Relaxed surfaces of BaCr4S7 (P21/c)

Miller indices refer to the conventional cell with roughly a = 6.8 Å, b = 22.9 Å, c = 6.0 Å, beta = 90.0°. A slab's termination, or an adsorbate's site, needn't be the most stable one. Unless it was free, the lattice is the bulk crystal's, which may come from another functional.

A (120) slab with N added as an adsorbate (8 Ba, 32 Cr, 1 N and 56 S atoms, net moment 1.4 μB), relaxed in RPBE with the first 68 atoms held:
97
Lattice="5.9966 0 0 0.0294 26.9296 0 0 0 27.6058" pbc="T T F"
S 0.423 10.517 6.536
S 6.005 23.429 6.533
S 5.075 17.033 6.954
Ba 5.382 13.618 7.194
Cr 4.607 9.576 7.513
Cr 1.799 22.871 7.608
S 2.884 8.042 7.748
Cr 4.25 19.15 7.684
S 3.655 21.449 7.696
S 2.087 18.529 7.944
S 2.13 15.016 8.056
S 3.446 11.396 8.158
S 2.772 24.79 8.193
S 3.716 4.499 8.516
Cr 1.573 10.061 8.664
Cr 4.767 23.469 8.665
Ba 3.817 1.215 8.836
Cr 0.651 16.808 8.832
Cr 3.587 16.822 8.837
Cr 4.384 6.749 9.103
S 0.629 5.951 9.457
S 5.469 8.994 9.502
S 0.715 22.387 9.521
S 5.637 25.568 9.502
S 0.757 2.484 9.629
S 0.534 12.058 9.711
S 5.106 18.533 9.734
S 5.207 15.241 9.854
Cr 1.419 14.399 10.285
Cr 2.17 4.33 10.395
Cr 5.219 4.335 10.392
Cr 4.371 11.046 10.397
Cr 1.589 24.474 10.377
S 2.123 16.629 10.778
Ba 2.481 20.165 10.812
S 2.483 9.726 10.902
S 3.705 23.297 10.93
S 3.375 13.075 11.117
S 3.715 6.066 11.248
S 2.508 26.53 11.202
S 3.65 2.765 11.46
Cr 4.636 25.408 11.678
Cr 1.488 1.873 11.846
Cr 1.595 11.686 11.881
Ba 0.715 7.537 12.344
S 0.71 4.089 12.36
S 5.477 10.683 12.523
S 0.477 24.098 12.492
S 5.622 0.439 12.614
S 0.623 13.854 12.583
S 5.389 20.449 12.745
Ba 5.385 17.001 12.762
Cr 4.504 12.852 13.225
Cr 4.611 22.665 13.26
Cr 1.493 26.059 13.428
S 2.449 21.772 13.646
S 2.384 18.472 13.858
S 3.621 24.937 13.904
S 2.724 11.463 13.989
S 2.395 1.24 14.176
S 3.617 14.812 14.204
Ba 3.618 4.373 14.294
S 3.976 7.908 14.327
Cr 4.51 0.064 14.728
Cr 1.728 13.492 14.709
Cr 0.88 20.203 14.714
Cr 3.929 20.207 14.71
Cr 4.68 10.139 14.821
S 0.899 9.274 15.219
S 0.999 6.006 15.381
S 5.581 12.452 15.404
S 0.624 15.535 15.469
S 5.337 22.058 15.479
S 5.384 2.153 15.583
S 5.461 18.569 15.587
S 0.491 25.903 15.604
Cr 1.703 17.833 16.131
Cr 2.527 7.711 16.271
Cr 5.456 7.726 16.273
Ba 2.28 23.331 16.268
Cr 1.331 1.07 16.44
Cr 4.601 14.462 16.371
S 2.383 20.081 16.593
S 3.356 26.68 16.913
S 2.637 13.302 17.005
S 3.985 9.539 17.057
S 4.023 6.009 17.157
S 3.516 16.737 17.202
S 2.441 3.089 17.424
Cr 1.855 5.385 17.435
Cr 4.299 1.671 17.495
Cr 1.393 15.128 17.535
Ba 0.861 10.856 17.845
N 1.965 16.813 17.944
S 1.034 7.52 18.153
S 5.673 14.157 18.52
S 0.089 1.109 18.572

A (120) slab (8 Ba, 32 Cr and 56 S atoms, net moment 0.4 μB), relaxed in RPBE with the first 68 atoms held:
96
Lattice="5.9966 0 0 0.0294 26.9296 0 0 0 27.6058" pbc="T T F"
S 0.423 10.517 6.536
S 6.005 23.429 6.533
S 5.075 17.033 6.954
Ba 5.382 13.618 7.194
Cr 4.607 9.576 7.513
Cr 1.799 22.871 7.608
S 2.884 8.042 7.748
Cr 4.25 19.15 7.684
S 3.655 21.449 7.696
S 2.087 18.529 7.944
S 2.13 15.016 8.056
S 3.446 11.396 8.158
S 2.772 24.79 8.193
S 3.716 4.499 8.516
Cr 1.573 10.061 8.664
Cr 4.767 23.469 8.665
Ba 3.817 1.215 8.836
Cr 0.651 16.808 8.832
Cr 3.587 16.822 8.837
Cr 4.384 6.749 9.103
S 0.629 5.951 9.457
S 5.469 8.994 9.502
S 0.715 22.387 9.521
S 5.637 25.568 9.502
S 0.757 2.484 9.629
S 0.534 12.058 9.711
S 5.106 18.533 9.734
S 5.207 15.241 9.854
Cr 1.419 14.399 10.285
Cr 2.17 4.33 10.395
Cr 5.219 4.335 10.392
Cr 4.371 11.046 10.397
Cr 1.589 24.474 10.377
S 2.123 16.629 10.778
Ba 2.481 20.165 10.812
S 2.483 9.726 10.902
S 3.705 23.297 10.93
S 3.375 13.075 11.117
S 3.715 6.066 11.248
S 2.508 26.53 11.202
S 3.65 2.765 11.46
Cr 4.636 25.408 11.678
Cr 1.488 1.873 11.846
Cr 1.595 11.686 11.881
Ba 0.715 7.537 12.344
S 0.71 4.089 12.36
S 5.477 10.683 12.523
S 0.477 24.098 12.492
S 5.622 0.439 12.614
S 0.623 13.854 12.583
S 5.389 20.449 12.745
Ba 5.385 17.001 12.762
Cr 4.504 12.852 13.225
Cr 4.611 22.665 13.26
Cr 1.493 26.059 13.428
S 2.449 21.772 13.646
S 2.384 18.472 13.858
S 3.621 24.937 13.904
S 2.724 11.463 13.989
S 2.395 1.24 14.176
S 3.617 14.812 14.204
Ba 3.618 4.373 14.294
S 3.976 7.908 14.327
Cr 4.51 0.064 14.728
Cr 1.728 13.492 14.709
Cr 0.88 20.203 14.714
Cr 3.929 20.207 14.71
Cr 4.68 10.139 14.821
S 0.891 9.299 15.253
S 0.993 6.007 15.377
S 5.565 12.482 15.398
S 5.342 22.054 15.477
S 5.383 2.151 15.585
S 0.63 15.544 15.605
S 0.492 25.9 15.604
S 5.47 18.588 15.654
Cr 1.712 17.791 15.999
Cr 2.511 7.718 16.271
Cr 5.449 7.734 16.277
Ba 2.282 23.324 16.267
Cr 1.331 1.071 16.442
Cr 4.524 14.48 16.444
S 2.383 20.038 16.589
S 2.652 13.144 16.949
S 3.357 26.68 16.913
S 3.967 9.528 17.05
S 4.011 6.014 17.165
S 2.442 3.091 17.414
Cr 1.85 5.389 17.426
S 3.211 16.502 17.358
Cr 4.3 1.669 17.499
Cr 1.494 14.968 17.595
Ba 0.716 10.929 17.907
S 1.024 7.511 18.154
S 0.092 1.107 18.573
S 5.678 14.033 18.569

A (120) slab with H added as an adsorbate (8 Ba, 32 Cr, 1 H and 56 S atoms, net moment 1 μB), relaxed in r2SCAN with the first 68 atoms held:
97
Lattice="5.943 0 0 0.0078 26.6096 0 0 0 27.4611" pbc="T T F"
S 5.827 0.145 6.509
S 0.417 13.898 6.531
S 5.037 20.306 6.964
Ba 5.289 16.963 7.165
Cr 4.529 12.915 7.414
Cr 1.695 26.075 7.505
Cr 4.234 22.457 7.668
S 3.604 24.682 7.7
S 2.782 11.4 7.756
S 2.091 21.769 7.905
S 2.686 1.375 8.144
S 3.396 14.727 8.107
S 2.115 18.298 8.054
S 3.66 7.903 8.476
Cr 4.665 0.084 8.625
Cr 1.536 13.406 8.639
Ba 3.72 4.597 8.746
Cr 0.638 20.116 8.819
Cr 3.562 20.083 8.834
Cr 4.319 10.133 9.05
S 0.588 9.338 9.384
S 5.396 12.345 9.415
S 0.653 25.576 9.439
S 5.553 2.155 9.466
S 0.717 5.898 9.592
S 0.511 15.403 9.657
S 5.063 21.82 9.717
S 5.163 18.539 9.84
Cr 1.537 1.024 10.286
Cr 5.152 7.707 10.343
Cr 2.126 7.753 10.329
Cr 4.328 14.362 10.304
Cr 1.408 17.687 10.263
S 2.11 19.911 10.769
Ba 2.381 23.404 10.766
S 2.447 13.066 10.857
S 3.627 26.478 10.874
S 2.427 3.07 11.14
S 3.328 16.373 11.05
S 3.654 9.485 11.175
S 3.59 6.187 11.374
Cr 4.542 1.976 11.608
Cr 1.447 5.288 11.803
Cr 1.534 15.007 11.813
S 0.682 7.515 12.3
Ba 0.69 10.894 12.276
S 0.433 0.664 12.401
S 5.385 14.009 12.431
S 0.593 17.179 12.53
S 5.537 3.914 12.56
Ba 5.288 20.294 12.685
S 5.296 23.673 12.661
Cr 4.444 16.181 13.148
Cr 4.531 25.9 13.158
Cr 1.429 2.602 13.353
S 2.388 25.001 13.587
S 3.543 1.508 13.821
S 2.324 21.703 13.786
S 2.65 14.814 13.911
S 2.351 4.709 14.087
S 3.531 18.122 14.104
Ba 3.597 7.784 14.195
S 3.868 11.277 14.193
Cr 3.852 23.435 14.632
Cr 0.826 23.481 14.618
Cr 4.433 3.554 14.675
Cr 4.57 13.501 14.698
Cr 1.65 16.826 14.657
S 0.81 12.657 15.113
S 0.889 9.37 15.238
S 5.466 15.79 15.304
S 5.263 25.294 15.372
S 0.416 2.4 15.488
S 5.349 5.619 15.521
S 0.582 18.847 15.544
S 5.388 21.857 15.579
Cr 1.661 21.049 15.912
Cr 2.404 11.101 16.117
Cr 5.326 11.072 16.148
Ba 2.271 26.553 16.192
Cr 1.327 4.451 16.293
Cr 4.442 17.784 16.323
S 2.319 23.287 16.488
S 3.307 3.193 16.838
S 3.851 12.891 16.905
S 2.584 16.464 16.855
S 3.867 9.411 17.026
S 2.292 6.468 17.238
S 3.195 19.79 17.21
Cr 1.675 8.759 17.318
Cr 4.23 5.199 17.449
Cr 1.447 18.276 17.545
Ba 0.687 14.227 17.782
S 0.93 10.905 18.003
H 5.71 2.959 18.434
S 5.56 17.297 18.431
S 0.224 4.225 18.487

A (120) slab (8 Ba, 32 Cr and 56 S atoms), relaxed in r2SCAN with the first 68 atoms held:
96
Lattice="5.943 0 0 0.0078 26.6096 0 0 0 27.4611" pbc="T T F"
S 5.827 0.145 6.509
S 0.417 13.898 6.531
S 5.037 20.306 6.964
Ba 5.289 16.963 7.165
Cr 4.529 12.915 7.414
Cr 1.695 26.075 7.505
Cr 4.234 22.457 7.668
S 3.604 24.682 7.7
S 2.782 11.4 7.756
S 2.091 21.769 7.905
S 2.686 1.375 8.144
S 3.396 14.727 8.107
S 2.115 18.298 8.054
S 3.66 7.903 8.476
Cr 4.665 0.084 8.625
Cr 1.536 13.406 8.639
Ba 3.72 4.597 8.746
Cr 0.638 20.116 8.819
Cr 3.562 20.083 8.834
Cr 4.319 10.133 9.05
S 0.588 9.338 9.384
S 5.396 12.345 9.415
S 0.653 25.576 9.439
S 5.553 2.155 9.466
S 0.717 5.898 9.592
S 0.511 15.403 9.657
S 5.063 21.82 9.717
S 5.163 18.539 9.84
Cr 1.537 1.024 10.286
Cr 5.152 7.707 10.343
Cr 2.126 7.753 10.329
Cr 4.328 14.362 10.304
Cr 1.408 17.687 10.263
S 2.11 19.911 10.769
Ba 2.381 23.404 10.766
S 2.447 13.066 10.857
S 3.627 26.478 10.874
S 2.427 3.07 11.14
S 3.328 16.373 11.05
S 3.654 9.485 11.175
S 3.59 6.187 11.374
Cr 4.542 1.976 11.608
Cr 1.447 5.288 11.803
Cr 1.534 15.007 11.813
S 0.682 7.515 12.3
Ba 0.69 10.894 12.276
S 0.433 0.664 12.401
S 5.385 14.009 12.431
S 0.593 17.179 12.53
S 5.537 3.914 12.56
Ba 5.288 20.294 12.685
S 5.296 23.673 12.661
Cr 4.444 16.181 13.148
Cr 4.531 25.9 13.158
Cr 1.429 2.602 13.353
S 2.388 25.001 13.587
S 3.543 1.508 13.821
S 2.324 21.703 13.786
S 2.65 14.814 13.911
S 2.351 4.709 14.087
S 3.531 18.122 14.104
Ba 3.597 7.784 14.195
S 3.868 11.277 14.193
Cr 3.852 23.435 14.632
Cr 0.826 23.481 14.618
Cr 4.433 3.554 14.675
Cr 4.57 13.501 14.698
Cr 1.65 16.826 14.657
S 0.815 12.649 15.12
S 0.915 9.368 15.244
S 5.467 15.785 15.304
S 5.262 25.289 15.369
S 0.417 2.422 15.495
S 5.324 5.611 15.523
S 0.582 18.843 15.545
S 5.389 21.85 15.578
Cr 1.659 21.055 15.909
Cr 2.416 11.105 16.127
Cr 5.341 11.072 16.143
Ba 2.258 26.59 16.215
Cr 1.305 4.496 16.335
Cr 4.441 17.783 16.323
S 2.318 23.284 16.486
S 3.285 3.203 16.817
S 3.863 12.89 16.907
S 2.582 16.46 16.854
S 3.888 9.416 17.05
S 3.194 19.787 17.205
S 2.377 6.507 17.257
Cr 1.744 8.732 17.293
Cr 4.284 5.112 17.457
Cr 1.448 18.271 17.545
Ba 0.688 14.226 17.797
S 0.942 10.884 17.998
S 5.56 17.291 18.43
S 0.147 4.437 18.454

A (120) slab (8 Ba, 32 Cr and 56 S atoms), relaxed in HSE06+D4 with the first 68 atoms held:
96
Lattice="5.943 0 0 0.0078 26.6096 0 0 0 27.4611" pbc="T T F"
S 5.827 0.145 6.509
S 0.417 13.898 6.531
S 5.037 20.306 6.964
Ba 5.289 16.963 7.165
Cr 4.529 12.915 7.414
Cr 1.695 26.075 7.505
Cr 4.234 22.457 7.668
S 3.604 24.682 7.7
S 2.782 11.4 7.756
S 2.091 21.769 7.905
S 2.686 1.375 8.144
S 3.396 14.727 8.107
S 2.115 18.298 8.054
S 3.66 7.903 8.476
Cr 4.665 0.084 8.625
Cr 1.536 13.406 8.639
Ba 3.72 4.597 8.746
Cr 0.638 20.116 8.819
Cr 3.562 20.083 8.834
Cr 4.319 10.133 9.05
S 0.588 9.338 9.384
S 5.396 12.345 9.415
S 0.653 25.576 9.439
S 5.553 2.155 9.466
S 0.717 5.898 9.592
S 0.511 15.403 9.657
S 5.063 21.82 9.717
S 5.163 18.539 9.84
Cr 1.537 1.024 10.286
Cr 5.152 7.707 10.343
Cr 2.126 7.753 10.329
Cr 4.328 14.362 10.304
Cr 1.408 17.687 10.263
S 2.11 19.911 10.769
Ba 2.381 23.404 10.766
S 2.447 13.066 10.857
S 3.627 26.478 10.874
S 2.427 3.07 11.14
S 3.328 16.373 11.05
S 3.654 9.485 11.175
S 3.59 6.187 11.374
Cr 4.542 1.976 11.608
Cr 1.447 5.288 11.803
Cr 1.534 15.007 11.813
S 0.682 7.515 12.3
Ba 0.69 10.894 12.276
S 0.433 0.664 12.401
S 5.385 14.009 12.431
S 0.593 17.179 12.53
S 5.537 3.914 12.56
Ba 5.288 20.294 12.685
S 5.296 23.673 12.661
Cr 4.444 16.181 13.148
Cr 4.531 25.9 13.158
Cr 1.429 2.602 13.353
S 2.388 25.001 13.587
S 3.543 1.508 13.821
S 2.324 21.703 13.786
S 2.65 14.814 13.911
S 2.351 4.709 14.087
S 3.531 18.122 14.104
Ba 3.597 7.784 14.195
S 3.868 11.277 14.193
Cr 3.852 23.435 14.632
Cr 0.826 23.481 14.618
Cr 4.433 3.554 14.675
Cr 4.57 13.501 14.698
Cr 1.65 16.826 14.657
S 0.81 12.644 15.09
S 0.93 9.392 15.205
S 5.472 15.772 15.273
S 5.26 25.278 15.356
S 0.409 2.422 15.47
S 5.331 5.623 15.462
S 0.582 18.823 15.524
S 5.395 21.817 15.526
Cr 1.661 21.037 15.892
Cr 2.411 11.139 16.099
Cr 5.339 11.061 16.101
Ba 2.234 0.042 16.166
Cr 1.299 4.498 16.276
Cr 4.454 17.763 16.279
S 2.317 23.258 16.467
S 3.279 3.239 16.777
S 2.593 16.443 16.819
S 3.876 12.884 16.884
S 3.854 9.433 17.05
S 2.361 6.54 17.115
S 3.217 19.757 17.149
Cr 1.733 8.72 17.224
Cr 4.34 5.142 17.446
Cr 1.462 18.255 17.531
Ba 0.682 14.252 17.736
S 0.927 10.866 17.947
S 0.216 4.414 18.395
S 5.565 17.241 18.369

A (120) slab with H added as an adsorbate (8 Ba, 32 Cr, 1 H and 56 S atoms, net moment 1 μB), relaxed in HSE06+D4 with the first 68 atoms held:
97
Lattice="5.943 0 0 0.0078 26.6096 0 0 0 27.4611" pbc="T T F"
S 5.827 0.145 6.509
S 0.417 13.898 6.531
S 5.037 20.306 6.964
Ba 5.289 16.963 7.165
Cr 4.529 12.915 7.414
Cr 1.695 26.075 7.505
Cr 4.234 22.457 7.668
S 3.604 24.682 7.7
S 2.782 11.4 7.756
S 2.091 21.769 7.905
S 2.686 1.375 8.144
S 3.396 14.727 8.107
S 2.115 18.298 8.054
S 3.66 7.903 8.476
Cr 4.665 0.084 8.625
Cr 1.536 13.406 8.639
Ba 3.72 4.597 8.746
Cr 0.638 20.116 8.819
Cr 3.562 20.083 8.834
Cr 4.319 10.133 9.05
S 0.588 9.338 9.384
S 5.396 12.345 9.415
S 0.653 25.576 9.439
S 5.553 2.155 9.466
S 0.717 5.898 9.592
S 0.511 15.403 9.657
S 5.063 21.82 9.717
S 5.163 18.539 9.84
Cr 1.537 1.024 10.286
Cr 5.152 7.707 10.343
Cr 2.126 7.753 10.329
Cr 4.328 14.362 10.304
Cr 1.408 17.687 10.263
S 2.11 19.911 10.769
Ba 2.381 23.404 10.766
S 2.447 13.066 10.857
S 3.627 26.478 10.874
S 2.427 3.07 11.14
S 3.328 16.373 11.05
S 3.654 9.485 11.175
S 3.59 6.187 11.374
Cr 4.542 1.976 11.608
Cr 1.447 5.288 11.803
Cr 1.534 15.007 11.813
S 0.682 7.515 12.3
Ba 0.69 10.894 12.276
S 0.433 0.664 12.401
S 5.385 14.009 12.431
S 0.593 17.179 12.53
S 5.537 3.914 12.56
Ba 5.288 20.294 12.685
S 5.296 23.673 12.661
Cr 4.444 16.181 13.148
Cr 4.531 25.9 13.158
Cr 1.429 2.602 13.353
S 2.388 25.001 13.587
S 3.543 1.508 13.821
S 2.324 21.703 13.786
S 2.65 14.814 13.911
S 2.351 4.709 14.087
S 3.531 18.122 14.104
Ba 3.597 7.784 14.195
S 3.868 11.277 14.193
Cr 3.852 23.435 14.632
Cr 0.826 23.481 14.618
Cr 4.433 3.554 14.675
Cr 4.57 13.501 14.698
Cr 1.65 16.826 14.657
S 0.806 12.659 15.05
S 0.89 9.385 15.156
S 5.476 15.79 15.274
S 5.258 25.291 15.36
S 0.415 2.39 15.473
S 5.348 5.604 15.492
S 0.587 18.841 15.518
S 5.39 21.837 15.531
Cr 1.665 21.022 15.896
Cr 2.406 11.081 16.065
Cr 5.346 11.055 16.114
Ba 2.239 26.539 16.137
Cr 1.328 4.446 16.243
Cr 4.461 17.765 16.274
S 2.318 23.272 16.469
S 3.333 3.252 16.818
S 2.599 16.453 16.815
S 3.885 9.42 16.939
S 3.864 12.885 16.873
S 2.309 6.437 17.123
S 3.212 19.777 17.149
Cr 4.242 5.241 17.417
Cr 1.619 8.752 17.351
Cr 1.457 18.257 17.527
Ba 0.734 14.171 17.692
S 0.935 10.943 17.954
H 5.668 3.028 18.393
S 0.238 4.271 18.435
S 5.57 17.254 18.361
